Relaxed structures from a DFT study of the reaction N-H* + Hf(NMe2)4 → N-Hf(NMe2)3* + HNMe2 (first ligand exchange) on TiN(111), with a full layer of NH in the places of the next N

They can include metastable forms and reference structures, such as a clean host or a free molecule. Learned potentials proposed many of the starting structures, and made any amorphous part.

A slab (H12N48O12Ti48), relaxed in r2SCAN+rVV10 with the first 48 atoms held:
120
Lattice="10.3475 0 0 -5.1737 8.9612 0 0 0 30" pbc="T T F"
O 1.725 0 6
O 6.898 0 6
O -0.862 1.494 6
O 4.311 1.494 6
O 1.725 2.987 6
O 6.898 2.987 6
O -0.862 4.481 6
O 4.311 4.481 6
O -3.449 5.974 6
O 1.725 5.974 6
O -0.862 7.468 6
O 4.312 7.468 6
Ti 3.449 0 6.95
Ti 8.623 0 6.95
Ti 0.862 1.494 6.95
Ti 6.036 1.494 6.95
Ti -1.725 2.987 6.95
Ti 3.449 2.987 6.95
Ti 0.862 4.481 6.95
Ti 6.036 4.481 6.95
Ti -1.725 5.974 6.95
Ti 3.449 5.974 6.95
Ti -4.311 7.468 6.95
Ti 0.862 7.468 6.95
N 0 0 8.169
N 5.174 0 8.169
N 2.587 1.494 8.169
N 7.761 1.494 8.169
N 0 2.987 8.169
N 5.174 2.987 8.169
N -2.587 4.481 8.169
N 2.587 4.481 8.169
N 0 5.974 8.169
N 5.174 5.974 8.169
N -2.587 7.468 8.169
N 2.587 7.468 8.169
Ti 1.725 0 9.389
Ti 6.898 0 9.389
Ti -0.862 1.494 9.389
Ti 4.311 1.494 9.389
Ti 1.725 2.987 9.389
Ti 6.898 2.987 9.389
Ti -0.862 4.481 9.389
Ti 4.311 4.481 9.389
Ti -3.449 5.974 9.389
Ti 1.725 5.974 9.389
Ti -0.862 7.468 9.389
Ti 4.312 7.468 9.389
N 3.449 0 10.611
N 8.623 0 10.61
N 0.862 1.494 10.61
N 6.036 1.494 10.611
N -1.725 2.988 10.611
N 3.449 2.987 10.61
N 0.863 4.481 10.612
N 6.036 4.481 10.609
N -1.724 5.974 10.611
N 3.449 5.975 10.611
N -4.311 7.468 10.61
N 0.862 7.468 10.61
Ti 0.001 0 11.833
Ti 5.175 0 11.834
Ti 2.587 1.494 11.834
Ti 7.761 1.494 11.833
Ti 0 2.987 11.834
Ti 5.175 2.989 11.833
Ti -2.588 4.481 11.833
Ti 2.588 4.481 11.835
Ti 0 5.975 11.835
Ti 5.175 5.974 11.834
Ti -2.587 7.468 11.834
Ti 2.587 7.47 11.834
N 1.725 0 13.052
N 6.898 0 13.052
N -0.862 1.493 13.051
N 4.311 1.493 13.051
N 1.724 2.987 13.052
N 6.898 2.987 13.051
N -0.863 4.481 13.051
N 4.312 4.481 13.052
N -3.449 5.974 13.052
N 1.725 5.974 13.051
N -0.862 7.468 13.052
N 4.311 7.467 13.051
Ti 8.624 0.003 14.285
Ti 0.864 1.495 14.284
Ti 6.036 1.492 14.284
Ti -1.724 2.988 14.284
Ti 3.45 2.988 14.284
Ti 0.863 4.481 14.285
Ti 6.035 4.481 14.285
Ti -1.726 5.974 14.284
Ti 3.449 5.976 14.286
Ti -4.311 7.47 14.284
Ti 0.863 7.467 14.284
Ti -1.724 8.96 14.285
N 0 0.001 15.356
N 5.174 -0.001 15.356
N 2.588 1.494 15.356
N 7.761 1.494 15.356
N 0 2.988 15.356
N 5.174 2.987 15.356
N -2.587 4.48 15.356
N 2.587 4.481 15.355
N 0 5.974 15.356
N 5.174 5.975 15.356
N -2.587 7.468 15.356
N 2.587 7.468 15.356
H 0 0.001 16.37
H 5.175 0 16.371
H 2.588 1.493 16.37
H 7.76 1.494 16.371
H -0.002 2.986 16.37
H 5.175 2.984 16.37
H 2.587 4.479 16.369
H 7.76 4.477 16.37
H -0.001 5.974 16.37
H 5.175 5.975 16.37
H -2.585 7.467 16.371
H 2.585 7.47 16.37

A slab (C8H36HfN52O12Ti48), relaxed in r2SCAN+rVV10 with the first 48 atoms held:
157
Lattice="10.3475 0 0 -5.1737 8.9612 0 0 0 30" pbc="T T F"
O 1.725 0 6
O 6.898 0 6
O -0.862 1.494 6
O 4.311 1.494 6
O 1.725 2.987 6
O 6.898 2.987 6
O -0.862 4.481 6
O 4.311 4.481 6
O -3.449 5.974 6
O 1.725 5.974 6
O -0.862 7.468 6
O 4.312 7.468 6
Ti 3.449 0 6.95
Ti 8.623 0 6.95
Ti 0.862 1.494 6.95
Ti 6.036 1.494 6.95
Ti -1.725 2.987 6.95
Ti 3.449 2.987 6.95
Ti 0.862 4.481 6.95
Ti 6.036 4.481 6.95
Ti -1.725 5.974 6.95
Ti 3.449 5.974 6.95
Ti -4.311 7.468 6.95
Ti 0.862 7.468 6.95
N 0 0 8.169
N 5.174 0 8.169
N 2.587 1.494 8.169
N 7.761 1.494 8.169
N 0 2.987 8.169
N 5.174 2.987 8.169
N -2.587 4.481 8.169
N 2.587 4.481 8.169
N 0 5.974 8.169
N 5.174 5.974 8.169
N -2.587 7.468 8.169
N 2.587 7.468 8.169
Ti 1.725 0 9.389
Ti 6.898 0 9.389
Ti -0.862 1.494 9.389
Ti 4.311 1.494 9.389
Ti 1.725 2.987 9.389
Ti 6.898 2.987 9.389
Ti -0.862 4.481 9.389
Ti 4.311 4.481 9.389
Ti -3.449 5.974 9.389
Ti 1.725 5.974 9.389
Ti -0.862 7.468 9.389
Ti 4.312 7.468 9.389
N 3.449 0 10.611
N 8.624 0 10.611
N 0.862 1.494 10.611
N 6.037 1.493 10.61
N -1.724 2.988 10.611
N 3.449 2.987 10.61
N 0.862 4.481 10.611
N 6.036 4.481 10.61
N -1.724 5.975 10.61
N 3.449 5.974 10.611
N -4.312 7.468 10.611
N 0.863 7.468 10.611
Ti 0.001 0.001 11.834
Ti 5.174 0.001 11.834
Ti 2.588 1.493 11.833
Ti 7.763 1.492 11.833
Ti 0.001 2.988 11.836
Ti 5.171 2.987 11.832
Ti -2.585 4.485 11.833
Ti 2.588 4.479 11.836
Ti -0.001 5.974 11.835
Ti 5.174 5.975 11.835
Ti -2.588 7.468 11.833
Ti 2.588 7.47 11.836
N 1.724 0 13.049
N 6.898 2.987 13.043
N 1.725 5.973 13.05
N 4.309 1.495 13.052
N 9.485 1.491 13.053
N 1.725 2.988 13.054
N -0.862 4.484 13.054
N 4.309 4.479 13.053
N -3.447 5.976 13.052
N -0.863 7.467 13.051
N 4.311 7.468 13.054
N 1.727 8.96 13.053
Ti 3.451 0.001 14.278
Ti 8.624 0 14.299
Ti 0.862 1.496 14.279
Ti 6.036 1.492 14.276
Ti -1.723 2.991 14.275
Ti 3.447 2.988 14.297
Ti 0.86 4.487 14.291
Ti 6.034 4.481 14.274
Ti -1.723 5.977 14.297
Ti 3.448 5.971 14.286
Ti -4.311 7.467 14.283
Ti 0.868 7.471 14.283
N 7.758 1.503 15.349
N 5.182 2.986 15.349
N 7.754 4.475 15.348
N 0.004 0.001 15.362
N 5.174 0.001 15.354
N 2.585 1.491 15.36
N -0.001 2.988 15.354
N 2.585 4.484 15.361
N 0.004 5.978 15.358
N 5.174 5.972 15.354
N -2.587 7.472 15.361
N 2.586 7.464 15.357
H 0.053 -0.001 16.376
H 2.564 1.44 16.373
H 7.728 1.551 16.36
H 0 2.98 16.368
H 5.227 2.983 16.361
H 2.518 4.477 16.376
H 7.727 4.45 16.361
H 5.168 5.961 16.369
H 0.048 6.06 16.371
H 2.613 7.388 16.371
H -2.602 7.516 16.375
H -0.007 8.942 16.368
H 8.601 0.191 17.61
H 3.608 2.81 17.651
H -1.91 5.955 17.689
H -0.904 4.54 17.961
H 6.924 0.045 18.133
H 1.236 2.383 18.189
H 4.367 4.303 18.195
H 5.045 7.327 18.207
C -1.271 5.455 18.431
C 2.785 8.843 18.446
C 3.676 3.511 18.495
H -1.132 8.175 18.527
N 2.376 4.055 18.824
N -0.174 6.307 18.831
N 3.005 7.455 18.787
C 1.421 2.995 19.087
C 4.401 7.199 19.092
H 8.176 0.547 19.297
H 4.118 2.968 19.346
H -1.912 5.181 19.286
Hf 1.773 5.938 19.327
C -0.656 7.584 19.326
H 0.452 3.401 19.403
H 4.543 6.174 19.456
H 0.166 8.188 19.729
H 1.767 2.318 19.884
H 4.774 7.872 19.879
H -1.392 7.46 20.135
N 1.866 6.064 21.366
H 2.593 8.03 21.458
H 1.13 4.115 21.66
C 2.254 7.233 22.123
C 1.429 4.995 22.236
H 1.42 7.628 22.726
H 3.074 7.008 22.823
H 2.227 4.676 22.926
H 0.568 5.294 22.855

A slab (C8H36HfN52O12Ti48), relaxed in r2SCAN+rVV10 with the first 48 atoms held:
157
Lattice="10.3475 0 0 -5.1737 8.9612 0 0 0 30" pbc="T T F"
O 1.725 0 6
O 6.898 0 6
O -0.862 1.494 6
O 4.311 1.494 6
O 1.725 2.987 6
O 6.898 2.987 6
O -0.862 4.481 6
O 4.311 4.481 6
O -3.449 5.974 6
O 1.725 5.974 6
O -0.862 7.468 6
O 4.312 7.468 6
Ti 3.449 0 6.95
Ti 8.623 0 6.95
Ti 0.862 1.494 6.95
Ti 6.036 1.494 6.95
Ti -1.725 2.987 6.95
Ti 3.449 2.987 6.95
Ti 0.862 4.481 6.95
Ti 6.036 4.481 6.95
Ti -1.725 5.974 6.95
Ti 3.449 5.974 6.95
Ti -4.311 7.468 6.95
Ti 0.862 7.468 6.95
N 0 0 8.169
N 5.174 0 8.169
N 2.587 1.494 8.169
N 7.761 1.494 8.169
N 0 2.987 8.169
N 5.174 2.987 8.169
N -2.587 4.481 8.169
N 2.587 4.481 8.169
N 0 5.974 8.169
N 5.174 5.974 8.169
N -2.587 7.468 8.169
N 2.587 7.468 8.169
Ti 1.725 0 9.389
Ti 6.898 0 9.389
Ti -0.862 1.494 9.389
Ti 4.311 1.494 9.389
Ti 1.725 2.987 9.389
Ti 6.898 2.987 9.389
Ti -0.862 4.481 9.389
Ti 4.311 4.481 9.389
Ti -3.449 5.974 9.389
Ti 1.725 5.974 9.389
Ti -0.862 7.468 9.389
Ti 4.312 7.468 9.389
N 3.449 0.001 10.611
N 8.623 0 10.611
N 0.863 1.493 10.611
N 6.036 1.494 10.611
N -1.725 2.987 10.61
N 3.45 2.987 10.612
N 0.863 4.481 10.61
N 6.035 4.481 10.611
N -1.725 5.975 10.609
N 3.45 5.974 10.611
N -4.312 7.468 10.611
N 0.863 7.469 10.61
Ti 0.004 0.001 11.836
Ti 2.585 1.492 11.837
Ti 7.759 1.494 11.834
Ti 0 2.987 11.83
Ti 5.175 2.989 11.839
Ti -2.586 4.481 11.831
Ti 2.59 4.481 11.836
Ti 0.001 5.976 11.827
Ti 5.172 5.973 11.838
Ti -2.586 7.471 11.832
Ti 2.585 7.468 11.835
Ti 0.002 8.96 11.834
N -0.863 4.481 13.043
N 6.896 5.972 13.049
N -0.861 7.47 13.049
N 1.724 0.002 13.058
N -0.859 1.494 13.05
N 4.311 1.493 13.051
N 1.724 2.984 13.051
N 6.897 2.987 13.054
N 4.312 4.48 13.06
N 1.725 5.977 13.051
N 4.311 7.465 13.051
N 1.723 8.96 13.053
Ti 3.445 0.006 14.287
Ti 0.864 1.499 14.304
Ti 6.037 1.488 14.286
Ti 3.45 2.991 14.288
Ti 8.619 2.987 14.278
Ti 0.858 4.486 14.267
Ti 6.036 4.476 14.298
Ti -1.723 5.975 14.266
Ti 3.453 5.973 14.294
Ti -4.307 7.472 14.282
Ti 0.862 7.468 14.291
Ti 3.45 8.956 14.273
N 7.765 1.491 15.345
N -0.006 2.996 15.349
N 2.578 4.479 15.35
N -2.584 7.461 15.349
N 5.17 0.001 15.361
N 2.589 1.497 15.366
N 5.173 2.982 15.365
N -2.582 4.484 15.352
N -0.003 5.972 15.354
N 5.178 5.978 15.359
N 2.588 7.468 15.361
N 5.17 8.96 15.358
H 5.126 0.013 16.375
H 2.647 1.548 16.381
H 7.83 1.46 16.356
H 5.195 2.878 16.376
H -0.03 3.069 16.36
H -2.557 4.535 16.364
H 2.506 4.463 16.36
H -0.007 5.971 16.369
H 5.211 6.008 16.372
H -2.541 7.416 16.36
H 2.595 7.472 16.376
H 5.144 8.934 16.372
H 7.265 2.952 17.606
H 0.638 1.792 17.69
H 4.146 4.497 17.741
H -3.199 8.765 17.701
H 6.678 0.465 17.791
H 2.935 5.693 18.219
C 6.896 3.043 18.638
C 3.854 5.182 18.551
H 4.645 5.948 18.622
C 2.358 0.094 18.691
C 1.062 2.092 18.66
H 1.091 3.185 18.696
C 6.363 0.714 18.816
N 2.388 1.535 18.841
H 6.515 4.061 18.761
H -1.814 8.624 18.793
N 5.862 2.069 18.928
H 0.422 8.948 19.107
H 7.76 2.925 19.311
H 0.362 1.744 19.439
H -3.461 8.58 19.448
H 7.231 0.55 19.476
Hf 4.003 2.482 19.679
N 3.672 4.477 19.802
H 2.378 5.893 20.687
C 3.319 5.359 20.889
H 4.092 6.125 21.056
H 1.954 1.357 21.635
N 4.016 1.752 21.571
H 6.089 1.959 21.834
H 3.199 4.792 21.813
C 2.841 1.268 22.267
C 5.21 1.605 22.378
H 2.947 0.21 22.552
H 5.385 0.553 22.654
H 2.656 1.835 23.192
H 5.139 2.178 23.314

A slab (C8H36HfN52O12Ti48), relaxed in r2SCAN+rVV10 with the first 48 atoms held:
157
Lattice="10.3475 0 0 -5.1737 8.9612 0 0 0 30" pbc="T T F"
O 1.725 0 6
O 6.898 0 6
O -0.862 1.494 6
O 4.311 1.494 6
O 1.725 2.987 6
O 6.898 2.987 6
O -0.862 4.481 6
O 4.311 4.481 6
O -3.449 5.974 6
O 1.725 5.974 6
O -0.862 7.468 6
O 4.312 7.468 6
Ti 3.449 0 6.95
Ti 8.623 0 6.95
Ti 0.862 1.494 6.95
Ti 6.036 1.494 6.95
Ti -1.725 2.987 6.95
Ti 3.449 2.987 6.95
Ti 0.862 4.481 6.95
Ti 6.036 4.481 6.95
Ti -1.725 5.974 6.95
Ti 3.449 5.974 6.95
Ti -4.311 7.468 6.95
Ti 0.862 7.468 6.95
N 0 0 8.169
N 5.174 0 8.169
N 2.587 1.494 8.169
N 7.761 1.494 8.169
N 0 2.987 8.169
N 5.174 2.987 8.169
N -2.587 4.481 8.169
N 2.587 4.481 8.169
N 0 5.974 8.169
N 5.174 5.974 8.169
N -2.587 7.468 8.169
N 2.587 7.468 8.169
Ti 1.725 0 9.389
Ti 6.898 0 9.389
Ti -0.862 1.494 9.389
Ti 4.311 1.494 9.389
Ti 1.725 2.987 9.389
Ti 6.898 2.987 9.389
Ti -0.862 4.481 9.389
Ti 4.311 4.481 9.389
Ti -3.449 5.974 9.389
Ti 1.725 5.974 9.389
Ti -0.862 7.468 9.389
Ti 4.312 7.468 9.389
N 3.45 0 10.61
N 8.623 0 10.613
N 0.862 1.493 10.61
N 6.037 1.493 10.611
N -1.725 2.987 10.611
N 3.45 2.987 10.609
N 0.863 4.482 10.609
N 6.036 4.481 10.611
N -1.724 5.975 10.61
N 3.449 5.975 10.612
N -4.312 7.468 10.611
N 0.863 7.468 10.612
Ti 0.001 0.001 11.836
Ti 5.176 0 11.838
Ti 2.587 1.493 11.829
Ti 7.763 1.494 11.837
Ti 0 2.988 11.828
Ti 5.172 2.989 11.833
Ti -2.585 4.482 11.831
Ti 2.589 4.479 11.831
Ti -0.002 5.973 11.833
Ti 5.173 5.976 11.837
Ti -2.587 7.468 11.833
Ti 2.587 7.47 11.842
N 1.724 0 13.049
N 1.726 2.986 13.045
N 6.9 2.987 13.047
N -0.864 4.482 13.05
N 1.725 5.974 13.049
N 4.311 1.494 13.05
N 9.483 1.491 13.053
N 4.31 4.481 13.052
N -3.448 5.976 13.05
N -0.862 7.466 13.053
N 4.31 7.469 13.059
N 1.727 8.96 13.059
Ti 3.443 0.007 14.279
Ti 0.863 1.5 14.273
Ti 6.042 1.49 14.284
Ti -1.717 2.994 14.282
Ti 3.454 2.987 14.287
Ti 0.862 4.487 14.269
Ti 6.04 4.479 14.273
Ti -1.724 5.982 14.291
Ti 3.452 5.966 14.291
Ti 0.858 7.466 14.293
Ti 6.033 7.47 14.286
Ti 3.446 8.954 14.31
N 5.168 0.003 15.35
N 0.007 2.99 15.346
N 5.183 2.986 15.346
N 0.004 0.004 15.36
N 2.585 1.497 15.359
N 7.763 1.501 15.359
N -2.588 4.482 15.354
N 2.582 4.48 15.358
N 0.002 5.976 15.361
N 5.178 5.97 15.356
N -2.591 7.472 15.359
N 2.585 7.46 15.359
H 0.04 0.054 16.373
H 2.562 1.5 16.374
H 7.794 1.572 16.371
H 0.058 3.005 16.358
H 5.22 2.979 16.358
H 2.516 4.413 16.369
H 7.708 4.498 16.366
H 0.003 5.891 16.376
H 5.207 5.985 16.37
H 2.517 7.316 16.363
H -2.59 7.507 16.372
H -0.031 8.959 16.363
H 7.102 0.02 17.529
H -1.45 3.557 17.736
H 4.157 4.468 17.825
H 4.177 7.696 17.77
H 3.918 2.726 17.933
H -1.989 6.022 17.897
C 3.948 3.654 18.525
H 0.569 8.398 18.493
C 1.655 8.534 18.494
H -0.065 2.948 18.652
C -0.881 3.675 18.671
N 2.321 7.267 18.711
N -0.367 5.02 18.823
C 3.766 7.413 18.751
C -1.441 5.993 18.852
H 4.247 6.472 19.046
H -1.055 7.001 19.039
H 4.8 3.568 19.221
N 2.699 3.864 19.218
H 7.075 0.297 19.287
Hf 1.521 5.522 19.399
H 2.24 1.815 19.494
H -1.557 3.405 19.499
H 4.075 8.181 19.478
H -2.169 5.769 19.648
C 2.383 2.739 20.077
H 1.459 2.917 20.639
H 3.179 2.547 20.812
N 1.241 5.861 21.391
H 2.83 7.229 21.549
H -0.405 4.577 21.603
C 0.253 5.2 22.214
C 2.088 6.732 22.179
H -0.379 5.926 22.749
H 1.504 7.517 22.684
H 0.716 4.555 22.978
H 2.63 6.179 22.962

A slab (C8H36HfN52O12Ti48), relaxed in r2SCAN+rVV10 with the first 48 atoms held:
157
Lattice="10.3475 0 0 -5.1737 8.9612 0 0 0 30" pbc="T T F"
O 1.725 0 6
O 6.898 0 6
O -0.862 1.494 6
O 4.312 1.494 6
O 1.725 2.987 6
O 6.898 2.987 6
O -0.862 4.481 6
O 4.312 4.481 6
O -3.449 5.974 6
O 1.725 5.974 6
O -0.862 7.468 6
O 4.312 7.468 6
Ti 3.449 0 6.95
Ti 8.623 0 6.95
Ti 0.862 1.494 6.95
Ti 6.036 1.494 6.95
Ti -1.725 2.987 6.95
Ti 3.449 2.987 6.95
Ti 0.862 4.481 6.95
Ti 6.036 4.481 6.95
Ti -1.725 5.974 6.95
Ti 3.449 5.974 6.95
Ti -4.312 7.468 6.95
Ti 0.862 7.468 6.95
N 0 0 8.17
N 5.174 0 8.17
N 2.587 1.494 8.17
N 7.761 1.494 8.17
N 0 2.987 8.17
N 5.174 2.987 8.17
N -2.587 4.481 8.17
N 2.587 4.481 8.17
N 0 5.974 8.17
N 5.174 5.974 8.17
N -2.587 7.468 8.17
N 2.587 7.468 8.17
Ti 1.725 0 9.389
Ti 6.898 0 9.389
Ti -0.862 1.494 9.389
Ti 4.312 1.494 9.389
Ti 1.725 2.987 9.389
Ti 6.898 2.987 9.389
Ti -0.862 4.481 9.389
Ti 4.312 4.481 9.389
Ti -3.449 5.974 9.389
Ti 1.725 5.974 9.389
Ti -0.862 7.468 9.389
Ti 4.312 7.468 9.389
N 3.449 0 10.611
N 8.623 0 10.611
N 0.862 1.494 10.61
N 6.036 1.494 10.611
N -1.724 2.988 10.61
N 3.45 2.988 10.611
N 0.863 4.481 10.611
N 6.036 4.481 10.611
N -1.724 5.974 10.611
N 3.45 5.975 10.611
N -4.312 7.468 10.611
N 0.863 7.468 10.611
Ti 0.002 0.001 11.834
Ti 5.178 0 11.834
Ti 2.586 1.498 11.833
Ti 7.76 1.494 11.835
Ti 0.001 2.988 11.834
Ti 5.173 2.987 11.835
Ti -2.587 4.482 11.835
Ti 2.586 4.48 11.835
Ti -0.001 5.976 11.833
Ti 5.176 5.975 11.836
Ti -2.589 7.465 11.834
Ti 2.586 7.47 11.835
N -0.861 1.491 13.05
N 4.312 1.499 13.049
N 6.896 2.987 13.05
N -0.861 4.483 13.049
N -0.859 7.465 13.049
N -3.454 8.96 13.049
N 6.898 0 13.057
N 1.725 2.987 13.056
N 4.311 4.479 13.052
N -3.449 5.974 13.057
N 1.723 5.976 13.05
N 4.314 7.469 13.051
Ti 3.449 0.003 14.255
Ti 8.622 0 14.286
Ti 0.861 1.496 14.291
Ti 6.038 1.494 14.29
Ti -1.724 2.987 14.264
Ti 3.447 2.992 14.299
Ti 0.863 4.48 14.283
Ti 6.038 4.483 14.288
Ti -1.724 5.975 14.291
Ti 3.45 5.974 14.273
Ti 0.867 7.468 14.3
Ti 6.035 7.466 14.298
N 5.164 0.002 15.347
N 2.59 1.486 15.349
N -2.581 7.476 15.347
N 0 0 15.365
N 7.763 1.498 15.355
N -0.005 2.988 15.355
N 5.175 2.987 15.364
N -2.583 4.476 15.355
N 2.588 4.486 15.355
N 0 5.973 15.366
N 5.169 5.975 15.356
N 2.591 7.463 15.354
H 5.097 0.006 16.358
H 2.605 1.442 16.361
H 7.792 1.546 16.368
H -0.057 2.998 16.368
H 5.172 2.991 16.379
H -2.544 4.421 16.368
H 2.544 4.576 16.367
H 5.119 5.916 16.37
H 0.017 5.953 16.38
H 2.684 7.443 16.367
H -2.544 7.533 16.358
H 5.164 8.952 16.38
H 6.766 0.063 17.57
H -3.278 6.006 17.565
H 1.651 2.858 17.652
H 3.367 2.991 18.005
H 0.878 7.499 18.081
H 9.128 0.583 18.25
H 6.248 3.723 18.184
H -4.134 7.416 18.181
C 2.372 3.148 18.43
C 6.555 6.412 18.447
C 1.524 8.317 18.409
H 0.101 4.649 18.486
N 2.191 4.526 18.827
N 5.44 5.575 18.833
N 2.83 7.824 18.785
C 5.867 4.213 19.094
C 3.727 8.913 19.124
H 1.03 8.839 19.246
H 2.242 2.457 19.28
C 0.839 4.758 19.298
Hf 3.518 5.993 19.342
H -3.053 6.5 19.258
H 5.038 3.602 19.472
H 4.68 8.534 19.512
H 0.726 5.774 19.698
H 6.668 4.175 19.849
H 8.473 0.602 19.903
H 0.556 4.06 20.101
N 3.512 6.128 21.383
H 1.793 7.338 21.429
H 5.233 4.972 21.724
C 2.477 6.828 22.113
C 4.451 5.495 22.28
H 1.879 6.147 22.739
H 2.902 7.592 22.783
H 3.961 4.76 22.939
H 4.947 6.23 22.933

A slab (C6H29HfN51O12Ti48), relaxed in r2SCAN+rVV10 with the first 48 atoms held:
147
Lattice="10.3475 0 0 -5.1737 8.9612 0 0 0 30" pbc="T T F"
O 1.725 0 6
O 6.898 0 6
O -0.862 1.494 6
O 4.311 1.494 6
O 1.725 2.987 6
O 6.898 2.987 6
O -0.862 4.481 6
O 4.311 4.481 6
O -3.449 5.974 6
O 1.725 5.974 6
O -0.862 7.468 6
O 4.312 7.468 6
Ti 3.449 0 6.95
Ti 8.623 0 6.95
Ti 0.862 1.494 6.95
Ti 6.036 1.494 6.95
Ti -1.725 2.987 6.95
Ti 3.449 2.987 6.95
Ti 0.862 4.481 6.95
Ti 6.036 4.481 6.95
Ti -1.725 5.974 6.95
Ti 3.449 5.974 6.95
Ti -4.311 7.468 6.95
Ti 0.862 7.468 6.95
N 0 0 8.169
N 5.174 0 8.169
N 2.587 1.494 8.169
N 7.761 1.494 8.169
N 0 2.987 8.169
N 5.174 2.987 8.169
N -2.587 4.481 8.169
N 2.587 4.481 8.169
N 0 5.974 8.169
N 5.174 5.974 8.169
N -2.587 7.468 8.169
N 2.587 7.468 8.169
Ti 1.725 0 9.389
Ti 6.898 0 9.389
Ti -0.862 1.494 9.389
Ti 4.311 1.494 9.389
Ti 1.725 2.987 9.389
Ti 6.898 2.987 9.389
Ti -0.862 4.481 9.389
Ti 4.311 4.481 9.389
Ti -3.449 5.974 9.389
Ti 1.725 5.974 9.389
Ti -0.862 7.468 9.389
Ti 4.312 7.468 9.389
N 3.446 0.004 10.607
N 0.859 1.494 10.613
N 6.037 1.493 10.613
N -1.723 2.983 10.614
N 3.45 2.99 10.612
N 0.866 4.483 10.608
N 6.04 4.479 10.607
N -1.722 5.974 10.609
N 3.452 5.973 10.611
N 0.86 7.47 10.611
N 6.033 7.468 10.612
N 3.447 8.959 10.613
Ti 5.16 0.009 11.832
Ti 10.338 0.002 11.835
Ti 2.585 1.499 11.838
Ti 7.765 1.488 11.836
Ti 0.009 2.998 11.831
Ti 5.182 2.99 11.828
Ti -2.587 4.482 11.831
Ti 2.578 4.479 11.84
Ti 0.003 5.967 11.831
Ti 5.189 5.965 11.833
Ti -2.586 7.47 11.819
Ti 2.586 7.463 11.839
N 1.727 0 13.045
N -0.854 4.475 13.048
N 4.312 4.49 13.045
N -0.855 7.47 13.038
N 4.312 7.474 13.049
N 6.902 0.001 13.053
N 4.309 1.503 13.053
N 9.476 1.479 13.056
N 1.718 2.99 13.057
N 6.892 2.987 13.053
N -3.44 5.974 13.051
N 1.718 5.964 13.057
Ti 3.457 2.987 14.244
Ti -1.727 5.979 14.24
Ti 3.456 0.001 14.292
Ti 0.861 1.507 14.287
Ti 6.019 1.489 14.301
Ti 8.617 2.988 14.269
Ti 0.863 4.472 14.299
Ti 6.037 4.489 14.307
Ti 3.463 6.003 14.268
Ti -4.304 7.463 14.281
Ti 0.878 7.478 14.268
Ti 3.417 8.909 14.381
N 0.013 0.006 15.341
N 5.157 0.009 15.339
N 2.585 1.505 15.344
N -0.018 2.988 15.343
N 5.192 5.974 15.344
N -2.574 7.468 15.347
N 7.754 1.498 15.361
N 5.164 3.001 15.363
N -2.568 4.487 15.353
N 0.058 5.985 15.438
N 2.575 7.444 15.354
N 2.577 4.562 15.469
H 2.682 1.397 16.348
H 2.929 4.038 16.273
H -0.518 5.896 16.276
H 4.961 6.018 16.339
H 0.128 8.696 16.319
H 0.096 0.009 16.35
H 7.722 1.534 16.375
H -0.103 3.032 16.351
H 5.184 2.965 16.379
H 7.728 4.487 16.367
H -2.603 7.441 16.361
Hf 1.889 6.219 17.041
H 1.605 2.822 17.199
H 4.006 8.452 17.69
H 5.504 7.541 17.971
N 0.673 7.671 17.979
H -1.377 8.226 18.044
N 3.705 6.413 18.071
H -1.061 6.475 18.12
H 7.348 0.17 18.161
C 1.383 3.164 18.208
H 5.702 0.81 18.256
N 1.32 4.601 18.275
C 4.443 7.639 18.272
C -0.684 7.455 18.43
H 0.437 2.685 18.524
H 5.383 5.186 18.482
C 1.171 8.914 18.529
H 3.801 4.41 18.706
C 4.343 5.349 18.821
H 2.158 2.757 18.885
H 4.446 7.944 19.33
H -0.762 7.488 19.529
H 1.218 8.893 19.631
C 1.098 4.973 19.667
H 1.137 6.054 19.803
H 4.4 5.578 19.896
H 0.121 4.616 20.031
H 1.864 4.528 20.321
